Relaxed structures: amorphous Si62Ca29B9 oxide

A learned potential made each cell by melting and quenching, and DFT then relaxed it at 0 K.

A cell of the glass, with its volume free (B4Ca11O63Si23), relaxed in r2SCAN+rVV10:
101
Lattice="11.1327 0 0 0 11.1327 0 0 0 11.1327" pbc="T T T"
O 2.306 9.548 0.126
B 9.366 3.329 0.286
O 10.845 9.18 0.286
O 5.766 1.805 0.405
O 2.572 2.458 0.423
Ca 9.623 0.232 0.561
O 0.334 1.411 0.599
O 6.826 7.363 0.576
O 6.753 10.42 0.582
O 6.876 4.668 0.711
O 3.236 5.093 0.658
Si 8.322 7.867 0.698
Ca 0.492 5.52 0.995
Ca 4.914 6.391 1.046
O 9.169 6.47 1.038
Si 1.129 8.89 1.063
Si 1.329 2.279 1.543
O 9.181 3.958 1.546
Si 8.132 5.26 1.531
O 1.37 7.403 1.472
O 8.469 8.99 1.874
Ca 7.209 2.356 1.995
Si 7.408 10.214 2.088
O 0.894 3.67 2.196
O 1.029 9.978 2.265
O 8.231 0.416 2.38
O 3.653 10.56 2.655
O 1.831 1.337 2.785
Si 2.106 10.903 3.005
O 7.733 5.624 3.058
O 6.192 9.858 3.104
O 5.385 1.232 3.513
O 3.709 3.435 3.533
Si 4.944 10.768 3.662
O 6.368 3.568 3.831
Si 4.963 2.719 4.125
Si 7.084 4.978 4.401
Ca 1.796 3.78 4.492
O 1.826 10.607 4.569
O 2.079 7.902 5.12
O 10.824 9.069 5.117
O 4.595 10.256 5.114
O 6.039 5.887 5.159
O 8.193 8.258 5.305
Si 1.268 9.287 5.341
O 8.31 4.507 5.381
O 4.708 2.513 5.742
Ca 5.979 8.365 5.716
O 2.552 5.371 6.005
Si 9.602 8.351 5.967
O 1.282 2.176 6.095
O 7.032 2.465 6.343
Si 2.689 6.937 6.335
Ca 3.238 0.543 6.418
O 9.775 2.717 6.5
Si 8.316 3.385 6.556
O 10.276 6.96 6.572
O 4.222 7.265 6.693
B 5.716 2.097 6.761
Ca 4.767 5.063 6.821
O 1.723 9.844 6.823
O 5.576 0.689 7.015
Si 0.004 1.991 7.013
O 10.745 0.433 7.253
O 9.57 9.206 7.392
O 8.127 0.284 7.506
O 1.826 7.406 7.707
O 6.352 9.412 7.878
Si 9.522 10.735 7.888
Si 6.608 10.979 7.944
O 5.278 2.862 7.975
O 8.09 4.066 8.05
Si 10.118 6.468 8.098
O 10.826 5.015 8.22
Si 1.83 8.946 8.179
B 7.592 5.355 8.311
O 8.483 6.395 8.365
O 3.212 1.637 8.521
O 0.26 2.476 8.608
O 6.309 5.548 8.639
B 4.106 2.6 8.704
O 3.191 9.534 8.851
O 0.671 9.486 9.141
Si 0.139 3.928 9.311
O 10.653 7.37 9.323
O 6.497 0.532 9.433
Ca 6.521 7.791 9.415
O 9.69 10.529 9.506
O 4.061 3.579 9.72
Si 10.324 8.931 9.857
Ca 1.792 0.66 10.028
Ca 6.575 3.289 9.975
O 1.528 4.34 10.029
O 8.723 8.467 10.372
Si 3.684 9.34 10.411
O 10.243 4.017 10.581
O 4.505 8.017 10.618
O 4.365 10.793 10.705
Si 2.913 3.896 10.841
Si 5.82 0.351 10.903
O 8.619 2.282 11.084

A cell of the glass, with its volume free (B2Ca11O62Si24), relaxed in r2SCAN+rVV10:
99
Lattice="11.2106 0 0 0 11.2106 0 0 0 11.2106" pbc="T T T"
Si 7.717 8.921 0.037
O 4.008 7.454 0.31
Ca 10.001 6.35 0.374
Si 1.375 9.057 0.352
O 7.429 2.644 0.796
O 0.433 10.252 0.895
O 0.867 2.214 1.009
Si 0.737 3.808 1.086
O 2.202 4.571 1.451
Ca 2.3 0.457 1.582
O 7.349 8.976 1.574
O 2.379 8.955 1.702
O 8.316 5.963 1.756
Si 3.692 7.933 1.794
Ca 10.416 0.74 1.87
O 7.014 0.298 2.11
Si 7.219 1.889 2.205
O 10.895 4.269 2.294
O 11.114 6.895 2.458
O 3.245 6.672 2.729
O 4.798 8.742 2.653
Si 7.684 10.102 2.716
B 7.518 5.98 2.776
Si 2.78 5.157 2.869
O 6.238 5.376 2.865
O 9.252 10.273 2.907
O 3.869 0.898 2.987
O 8.652 2.025 3.03
O 6.083 2.691 3.007
Ca 0.008 9.059 3.006
Si 0.021 5.554 3.267
O 0.778 0.19 3.378
O 3.946 4.19 3.385
Si 5.543 4.117 3.553
O 1.503 5.136 3.895
O 6.856 9.62 4.019
O 7.887 6.568 4.06
Si 5.345 9.028 4.168
Si 3.969 0.537 4.503
O 8.4 4.131 4.486
Si 8.725 2.569 4.577
O 10.426 5.665 4.699
O 1.336 9.333 4.849
O 4.449 10.225 4.841
Si 1.179 10.934 4.88
Si 8.821 5.61 4.952
O 10.208 2.349 5.123
O 5.789 4.004 5.192
O 5.089 7.827 5.176
O 2.541 0.559 5.331
O 4.861 1.504 5.524
O 7.507 1.939 5.457
Si 6.054 2.526 5.907
O 0.083 0.162 6.011
Ca 2.945 8.376 6.132
Ca 0.962 4.711 6.292
O 2.895 6.043 6.272
Ca 6.002 6.281 6.367
Si 10.914 1.668 6.455
O 8.421 5.902 6.5
O 0.937 2.549 6.939
O 9.707 1.607 7.534
O 6.002 2.796 7.49
O 10.341 4.841 7.487
Ca 3.352 0.757 7.606
B 9.283 5.575 7.635
O 2.406 9.844 7.715
Si 3.198 5.77 7.824
O 4.683 4.988 7.958
O 6.469 7.535 8.157
O 7.419 0.315 8.258
O 2.032 4.895 8.507
Si 5.002 3.511 8.605
O 3.303 7.143 8.637
O 8.837 8.796 8.623
Si 8.752 1.131 8.703
O 4.917 10.657 8.671
O 8.824 6.168 8.805
O 3.698 2.648 8.85
Si 7.852 7.489 8.92
Si 1.582 10.261 9.015
O 1.552 0.645 9.147
O 0.114 9.509 9.105
Ca 1.29 2.884 9.212
Si 6.263 11.11 9.342
O 8.313 2.43 9.58
Ca 4.639 8.54 9.575
Si 9.814 9.698 9.576
O 9.538 0.092 9.668
O 5.985 3.728 9.917
O 6.102 1.171 10.348
O 2.365 9.647 10.375
O 6.753 9.889 10.352
Si 6.948 2.545 10.464
Ca 2.205 6.124 10.532
O 7.561 7.463 10.56
O 0.345 4.538 10.919
O 9.328 9.218 11.083
O 0.73 7.65 11.168

A cell of the glass, with its volume free (B4Ca11O63Si23), relaxed in r2SCAN+rVV10:
101
Lattice="11.2863 0 0 0 11.2863 0 0 0 11.2863" pbc="T T T"
O 3.978 0.833 0.175
O 0.71 3.588 0.211
O 7.875 3.428 0.273
Ca 10.022 2.482 0.398
O 9.314 10.532 0.452
O 3.146 9.548 0.605
Si 4.381 10.632 0.595
Ca 2.422 2.384 0.806
O 10.291 6.648 0.844
Si 8.947 7.424 0.793
Si 5.896 6.744 1.04
O 7.572 6.607 1.104
O 0.634 0.985 1.203
Ca 1.037 6.023 1.248
B 2.379 8.959 1.597
B 9.488 9.901 1.663
O 5.492 5.456 1.93
O 8.92 8.679 1.917
O 2.443 7.667 1.962
O 5.653 8.032 2.117
Ca 7.663 4.496 2.204
O 4.856 10.629 2.172
O 1.445 9.797 2.29
Si 0.51 11.147 2.292
O 9.367 2.936 2.507
O 2.391 4.399 2.472
O 10.287 10.52 2.564
Si 5.384 9.388 3.04
Ca 3.935 6.342 3.274
O 9.005 6.03 3.477
O 0.377 5.51 3.668
O 0.8 0.403 3.831
B 9.155 2.643 3.765
Si 1.539 4.356 3.818
Ca 7.42 7.547 3.822
O 6.705 9.743 3.854
O 4.21 8.766 4.04
O 0.854 2.969 4.248
Si 10.272 5.964 4.433
O 9.828 1.625 4.455
O 8.166 3.299 4.536
Si 0.158 1.6 4.713
O 5.713 6.273 4.727
Ca 0.821 9.542 4.82
O 2.572 4.843 5.008
Ca 8.062 11.117 5.068
O 10.658 7.407 5.163
O 9.855 9.827 5.274
Si 3.657 9.195 5.531
O 2.724 10.438 5.48
O 9.986 4.869 5.599
O 8.085 7.806 5.936
Si 9.552 8.408 5.939
Si 8.637 4.045 5.955
O 2.641 7.898 6.008
Si 5.913 5.62 6.152
O 0.35 1.321 6.262
O 7.368 4.948 6.4
Si 3.117 4.533 6.504
O 4.732 4.538 6.481
O 4.933 9.081 6.534
O 7.926 0.705 6.986
O 2.687 3.103 7.092
O 9.075 3.068 7.126
O 5.794 6.684 7.412
O 2.561 5.721 7.491
Si 2.404 7.347 7.546
O 9.885 8.524 7.544
O 0.445 10.372 7.533
Si 0.239 0.691 7.741
Si 5.14 8.129 7.81
Si 8.656 1.709 7.944
O 1.08 7.954 8.217
Ca 8.023 7.104 8.262
Si 11.193 9.058 8.317
O 9.926 6.063 8.434
O 10.132 1.1 8.479
O 3.683 7.797 8.466
O 1.52 1.224 8.58
Si 2.035 2.768 8.564
O 0.758 3.725 8.718
O 5.489 11.245 8.653
O 6.243 8.699 8.821
O 7.825 2.279 9.247
B 9.448 5.184 9.275
O 8.042 4.991 9.361
Si 6.293 10.216 9.501
O 7.942 10.436 9.539
Ca 4.941 1.786 9.61
O 10.63 9.575 9.743
O 3.073 3.052 9.752
O 5.753 3.847 9.896
Ca 3.984 5.373 9.91
Si 7.337 3.672 10.069
Si 0.56 4.493 10.15
O 10.186 4.48 10.2
O 1.597 5.711 10.341
Si 9.119 9.711 10.344
O 8.633 8.177 10.629
O 5.242 6.857 10.91
O 5.687 10.096 11.026

A cell of the glass, with its volume free (B4Ca11O63Si23), relaxed in r2SCAN+rVV10:
101
Lattice="11.1469 0 0 0 11.1469 0 0 0 11.1469" pbc="T T T"
O 6.151 5.582 0.082
O 5.28 8.06 0.059
O 2.099 5.555 0.418
O 9.264 9.328 0.486
Ca 10.047 0.402 0.598
Si 6.734 4.256 0.772
O 5.663 11.078 0.858
O 1.009 0.008 1.015
Ca 3.15 8.054 1.014
Ca 7.018 9.208 1.171
O 8.23 4.409 1.384
Si 4.145 10.883 1.357
O 3.049 3.329 1.509
O 8.588 1.756 1.668
Si 2.52 4.827 1.777
O 3.571 1.098 2.13
O 5.788 3.913 2.082
B 2.731 2.175 2.188
Si 8.946 3.186 2.228
O 10.531 3.444 2.279
O 3.787 5.726 2.29
O 3.858 9.684 2.377
Ca 6.562 1.264 2.487
O 1.375 4.857 2.912
O 1.635 2.182 3.02
O 7.309 10.412 3.025
Si 4.949 4.882 3.101
Si 0.612 3.432 3.341
O 5.902 6.069 3.601
O 7.75 7.948 3.669
O 8.309 3.25 3.767
O 4.182 3.938 4.177
Si 7.966 9.542 4.165
O 9.558 9.783 4.209
Ca 2.813 10.821 4.198
O 5.556 1.578 4.359
Si 7.003 6.795 4.524
O 0.125 3.567 4.83
O 8.178 5.646 4.83
Ca 10.577 5.95 4.792
O 0.362 8.06 4.848
O 0.714 10.783 4.993
Si 5.043 2.832 5.126
Si 7.845 4.034 5.088
Si 10.885 9.537 5.115
O 6.27 3.975 5.42
O 2.886 1.34 5.613
O 3.402 9.2 5.734
O 7.32 9.68 5.652
O 6.287 7.413 5.819
Ca 0.74 1.7 6.174
Ca 1.98 7.457 6.316
O 8.568 3.53 6.434
B 6.744 8.643 6.546
O 4.543 2.662 6.666
O 10.233 9.559 6.68
B 3.571 1.461 6.817
O 0.122 5.919 6.768
O 2.561 5.187 7.01
Si 4.157 9.771 7.017
O 4.311 0.225 7.252
O 5.672 9.232 7.325
O 7.839 8.248 7.439
Ca 4.666 4.808 7.549
O 10.128 1.319 7.617
Si 1.053 4.964 7.651
Ca 8.423 10.919 7.692
O 8.231 5.663 7.804
O 2.673 1.854 7.942
Si 8.202 4.065 7.937
B 10.743 9.219 7.89
O 0.463 3.452 7.974
O 0.855 8.66 7.972
O 6.653 3.68 8.429
O 3.373 9.149 8.367
Si 7.761 7.04 8.49
Si 10.48 2.409 8.766
O 6.197 6.755 8.912
O 7.103 1.083 8.989
O 9.204 3.459 9.001
O 9.986 9.524 9
O 1.231 5.69 9.139
Si 1.935 9.111 9.171
Si 3.187 2.362 9.371
O 4.775 1.994 9.517
Si 6.361 2.39 9.453
O 1.431 10.631 9.466
O 3.173 3.982 9.555
Ca 5.474 10.588 9.582
O 3.931 6.266 9.8
O 8.682 7.365 9.786
O 7.478 9.686 9.84
Si 2.539 5.432 10.001
Si 8.895 8.972 10.127
O 10.818 1.772 10.171
Si 5.41 6.735 10.333
O 1.957 8.138 10.398
O 2.364 1.735 10.581
Si 1.851 0.216 10.856
O 6.661 2.977 10.95
O 3.356 10.602 11.095

A cell of the glass, with its volume free (B4Ca11O65Si24), relaxed in r2SCAN+rVV10:
104
Lattice="11.1289 0 0 0 11.1289 0 0 0 11.1289" pbc="T T T"
Si 5.674 4.041 0.2
O 8.144 9.936 0.258
Si 2.901 0.197 0.375
O 9.133 2.115 0.472
B 9.959 3.261 0.51
O 6.007 5.459 0.827
Si 8.957 8.587 0.77
O 4.971 2.891 1.055
O 9.565 4.386 1.219
O 2.709 6.316 1.214
O 7.935 7.417 1.21
B 4.947 9.48 1.185
O 3.678 10.194 1.262
O 2.715 1.459 1.427
O 4.738 8.038 1.571
O 10.021 9.215 1.778
O 5.946 10.122 1.974
Si 3.935 2.271 2.127
Si 3.476 7.252 2.318
Ca 9.41 0.155 2.531
O 7.361 1.164 2.771
Si 9.896 5.053 2.757
Ca 6.641 6.398 2.888
O 10.404 6.539 2.927
Si 6.11 0.227 2.991
O 4.72 1.121 2.991
O 3.384 3.501 2.996
O 2.588 8.283 3.132
O 11.053 3.99 3.217
O 4.196 6.111 3.252
Ca 0.342 8.473 3.381
O 8.536 4.921 3.639
Ca 3.126 10.473 3.624
Si 4.228 4.586 3.87
O 0.894 10.722 3.883
O 5.767 4.263 4.009
O 9.663 1.874 4.163
O 1.148 1.944 4.262
Si 10.919 2.849 4.331
Ca 7.528 2.913 4.274
O 7.251 7.988 4.333
O 8.774 10.152 4.444
O 6.123 10.547 4.424
B 0.825 0.604 4.773
Si 7.346 9.494 4.826
Ca 9.186 6.855 5.107
O 3.347 4.605 5.272
O 3.525 1.248 5.477
O 0.147 7.951 5.605
O 10.96 3.55 5.83
O 4.043 7.129 5.938
O 3.694 9.85 5.85
Ca 9.396 0.336 6.1
O 0.486 0.617 6.084
O 7.824 1.925 6.39
Ca 1.961 2.544 6.373
Si 3.368 5.739 6.435
O 7.284 9.575 6.504
Si 3.907 0.205 6.578
O 7.601 6.42 6.695
O 10.552 5.944 6.824
Si 3.689 8.485 6.751
O 1.846 5.951 6.896
Si 0.697 7.197 6.91
Si 10.485 4.392 7.182
O 5.384 0.155 7.268
O 2.2 8.365 7.326
O 8.975 3.987 7.541
O 4.293 5.138 7.616
Si 6.167 9.904 7.627
Si 7.851 2.829 7.688
O 4.962 8.764 7.795
O 2.872 0.362 7.905
B 7.281 6.429 7.89
O 6.446 3.609 7.971
O 4.038 2.575 8.174
O 0.456 3.765 8.222
Si 4.939 3.911 8.416
O 0.111 7.742 8.406
O 8.295 1.979 9.031
O 7.006 10.064 8.99
Si 3.202 1.477 9.069
O 6.939 6.461 9.12
Ca 1.798 9.082 9.429
O 1.921 2.305 9.561
O 10.099 5.571 9.643
Si 0.999 3.633 9.758
Si 10.642 7.045 9.772
O 3.185 7.253 9.925
O 4.816 4.317 9.973
O 1.906 4.874 10.236
O 3.933 0.793 10.323
O 9.531 8.015 10.438
Ca 5.29 7.205 10.512
Si 7.839 2.028 10.587
Si 6.826 10.355 10.582
O 6.788 0.84 10.842
O 7.13 3.473 10.818
Si 2.187 6.372 10.812
O 0.786 7.216 10.806
O 1.616 10.755 10.809
O 11.068 3.212 10.889
Ca 8.242 5.727 10.89
O 5.485 9.48 10.921

A cell of the glass, with its volume free (B2Ca11O62Si24), relaxed in r2SCAN+rVV10:
99
Lattice="11.0745 0 0 0 11.0745 0 0 0 11.0745" pbc="T T T"
O 7.766 1.134 0.142
O 1.132 2.214 0.101
O 8.099 9.718 0.178
O 10.336 0.269 0.283
Si 7.435 2.759 0.295
O 8.351 6.228 0.34
O 2.328 7.81 0.282
O 6.278 7.776 0.417
Si 9.95 6.433 0.609
Si 8.782 0.024 0.751
O 2.603 4.363 0.898
Ca 4.228 6.889 1.038
O 6.052 2.863 1.137
Si 6.875 9.101 1.067
O 3.024 10.662 1.051
O 5.63 10.137 1.197
O 8.539 3.315 1.305
O 10.442 5.097 1.513
O 10.473 7.653 1.496
Ca 1.022 9.432 1.531
Si 4.207 10.238 2.021
Si 9.684 3.847 2.239
Si 3.214 4.351 2.408
O 8.742 10.961 2.372
O 7.44 8.696 2.523
O 10.771 2.697 2.564
O 4.078 2.994 2.681
Si 5.703 2.955 2.693
O 4.045 5.643 2.797
O 3.969 8.766 2.764
Ca 0.459 6.376 3.183
O 0.594 0.133 3.26
O 4.492 0.098 3.342
O 6.432 1.705 3.416
O 1.912 4.403 3.43
Si 8.211 9.813 3.434
O 1.559 8.224 3.496
O 6.324 4.166 3.602
O 8.982 4.456 3.576
Si 0.108 1.577 3.687
Si 3.036 8.495 4.147
Si 5.835 0.45 4.195
O 9.292 9.116 4.34
O 7.003 10.432 4.361
Si 7.659 4.373 4.552
O 9.854 1.506 4.65
O 1.262 2.298 4.669
Si 2.13 3.683 4.91
Ca 0.303 9.62 5.031
O 2.755 9.802 5.099
O 10.674 6.363 5.243
O 3.679 7.446 5.176
Ca 4.816 5.507 5.266
O 7.32 5.705 5.348
O 3.592 3.297 5.362
Ca 2.839 0.884 5.595
O 7.92 3.064 5.557
O 5.277 0.773 5.67
Si 9.441 2.536 5.819
Ca 8.764 7.395 5.76
O 10.319 3.856 5.912
O 1.586 4.771 5.983
Si 0.047 5.21 6.248
O 0.753 0.171 6.576
O 10.289 8.701 6.92
Ca 3.352 8.979 7.104
O 9.704 1.729 7.215
Si 5.347 0.725 7.316
O 8.037 8.856 7.546
O 4.996 5.797 7.591
O 5.697 8.48 7.584
B 6.773 9.363 7.632
B 9.378 9.374 7.582
O 3.883 0.168 7.682
Si 10.798 0.542 7.711
O 6.568 10.711 7.704
O 10.89 5.551 7.802
O 5.835 2.068 7.972
O 9.594 10.583 8.23
Si 5.441 7.045 8.456
Ca 7.962 1.632 8.755
O 1.792 6.881 8.865
O 0.564 0.889 9.085
Ca 5.18 3.907 9.167
Si 0.634 5.787 9.174
O 6.877 6.802 9.2
O 2.431 9.402 9.153
O 4.229 7.519 9.483
O 1.319 4.423 9.7
Si 2.618 7.955 9.795
Ca 2.895 0.43 9.855
O 7.204 3.357 9.934
O 9.724 2.458 9.95
O 3.375 2.736 9.957
O 10.658 6.358 10.242
Si 10.902 1.569 10.427
Si 2.143 3.435 10.689
Si 6.871 6.387 10.786
O 5.659 5.393 11.029
